Relaxed surfaces of CSc2Mg4 (R-3m)

Miller indices refer to the conventional cell with roughly a = 3.3 Å, c = 47.3 Å. A slab's termination, or an adsorbate's site, needn't be the most stable one. Unless it was free, the lattice is the bulk crystal's, which may come from another functional.

A (1 0 -1 22) slab (6 C, 24 Mg and 12 Sc atoms, net moment 6.2 μB), relaxed in r2SCAN with the first 22 atoms held:
42
Lattice="3.2896 0 0 0 26.1442 0 0 0 28.6664" pbc="T T F"
Sc 0 21.199 11.689
Sc 1.645 0.321 12.588
Mg 1.645 5.026 12.653
Mg 1.645 9.607 12.881
C 0 24.97 12.995
Mg 1.645 14.189 13.109
Mg 1.645 18.771 13.338
Sc 1.645 23.476 13.402
Sc 0 2.597 14.301
Mg 0 7.302 14.365
Mg 0 11.884 14.594
C 1.645 1.103 14.708
Mg 0 16.466 14.822
Mg 0 21.047 15.05
Sc 0 25.752 15.115
Sc 1.645 4.874 16.014
Mg 1.645 9.579 16.078
Mg 1.645 14.16 16.307
C 0 3.379 16.421
Mg 1.645 18.742 16.534
Sc 1.645 1.885 16.828
Mg 1.645 23.324 16.763
Sc 0 19.353 7.499
C 1.645 17.881 7.936
Mg 0 12.382 8.315
Sc 0 16.464 8.275
Sc 1.645 21.76 9.13
C 0 20.3 9.532
Mg 1.645 9.963 9.676
Sc 1.645 18.775 10.016
Mg 1.645 14.307 10.068
Sc 0 24.157 10.861
Mg 0 7.504 11.149
C 1.645 22.675 11.221
Mg 0 11.982 11.482
Mg 0 16.483 11.657
Mg 0 11.799 17.77
Mg 0 16.343 17.923
Mg 0 20.898 18.228
Mg 1.645 13.993 19.442
Mg 1.645 18.512 19.67
Mg 0 16.182 20.994

A (0 1 -1 14) slab (5 C, 20 Mg and 10 Sc atoms, net moment 3.6 μB), relaxed in r2SCAN with the first 16 atoms held:
35
Lattice="3.2896 0 0 0 20.5866 0 0 0 27.6073" pbc="T T F"
Mg 0 4.04 11.457
Sc 0 7.387 11.8
Sc 1.645 9.869 12.656
Mg 1.645 13.216 12.999
Mg 1.645 16.406 13.21
C 1.645 7.708 13.316
Mg 1.645 19.597 13.421
Mg 1.645 2.2 13.632
Sc 1.645 5.547 13.975
Sc 0 8.029 14.831
Mg 0 11.376 15.174
Mg 0 14.566 15.385
C 0 5.868 15.491
Mg 0 17.757 15.596
Mg 0 0.361 15.807
Sc 0 3.708 16.151
Sc 0 11.215 7.522
C 1.645 11.395 8.868
Sc 1.645 9.279 9.59
Sc 0 11.775 10.444
Mg 0 15.031 10.989
C 0 9.561 11.086
Mg 0 18.157 11.172
Mg 0 0.742 11.384
Sc 1.645 6.221 16.991
Mg 1.645 9.622 17.213
Mg 1.645 12.841 17.396
Mg 1.645 16.027 17.593
C 1.645 4.122 17.75
Mg 1.645 19.27 17.882
Sc 0 4.412 19.078
Mg 0 7.889 19.24
Mg 0 11.121 19.405
Mg 0 14.302 19.606
Mg 0 17.452 19.76
